Relaxed crystal structures

Sc3RuC4 (C2/m), relaxed in PBE:
{"group": "C2/m", "cell": {"a": 12.839, "b": 4.481, "c": 6.693, "beta": 105.12}, "sites": [["Sc", "2a", 0, 0, 0], ["Sc", "2c", 0, 0, 0.5], ["Sc", "4i", 0.3092, 0, 0.4043], ["Sc", "4i", 0.3113, 0, 0.906], ["Ru", "4i", 0.4997, 0, 0.2636], ["C", "8j", 0.128, 0.1598, 0.3147], ["C", "8j", 0.129, 0.1594, 0.8136]]}

ScTa4C5 (I4/m), relaxed in PBE:
{"group": "I4/m", "cell": {"a": 7.099, "c": 4.494}, "sites": [["Sc", "2a", 0, 0, 0], ["Ta", "8h", 0.2009, 0.3969, 0], ["C", "2b", 0, 0, 0.5], ["C", "8h", 0.1964, 0.4003, 0.5]]}

ScB2C4 (Pmc21), relaxed in PBE:
{"group": "Pmc2_1", "cell": {"a": 3.501, "b": 7.21, "c": 5.165}, "sites": [["Sc", "2a", 0, 0.1446, 0.503], ["B", "2b", 0.5, 0.0923, 0.8464], ["B", "2b", 0.5, 0.2925, 0.231], ["C", "2b", 0.5, 0.0791, 0.1594], ["C", "2b", 0.5, 0.3036, 0.7583], ["C", "2b", 0.5, 0.4135, 0.9898], ["C", "2b", 0.5, 0.388, 0.4999]]}

Sc2B3C5 (Pmc21), relaxed in PBE:
{"group": "Pmc2_1", "cell": {"a": 3.505, "b": 5.147, "c": 10.053}, "sites": [["Sc", "2a", 0, 0.8904, 0.148], ["Sc", "2a", 0, 0.6103, 0.849], ["C", "2b", 0.5, 0.1371, 0.0415], ["C", "2b", 0.5, 0.3605, 0.9529], ["C", "2b", 0.5, 0.0496, 0.3158], ["C", "2b", 0.5, 0.4475, 0.6874], ["C", "2b", 0.5, 0.1079, 0.4654], ["B", "2b", 0.5, 0.3848, 0.5323], ["B", "2b", 0.5, 0.2381, 0.1899], ["B", "2b", 0.5, 0.2614, 0.8096]]}

ScBC3 (Pbam), relaxed in PBE:
{"group": "Pbam", "cell": {"a": 5.018, "b": 9.905, "c": 3.59}, "sites": [["Sc", "4g", 0.1447, 0.1504, 0], ["C", "4h", 0.3842, 0.0447, 0.5], ["C", "4h", 0.3058, 0.3185, 0.5], ["C", "4h", 0.365, 0.4681, 0.5], ["B", "4h", 0.4903, 0.1916, 0.5]]}

ScB3C3 (R3c), no spin, relaxed in PBE:
{"group": "R3c", "cell": {"a": 6.67, "c": 8.412}, "sites": [["Sc", "6a", 0, 0, 0.045], ["B", "18b", -0.0085, 0.741, 0.2388], ["C", "18b", 0.0022, 0.2553, 0.235]]}

ScRu3B (Pm-3m), relaxed in PBE:
{"group": "Pm-3m", "cell": {"a": 4.12}, "sites": [["Sc", "1a", 0, 0, 0], ["B", "1b", 0.5, 0.5, 0.5], ["Ru", "3c", 0, 0.5, 0.5]]}
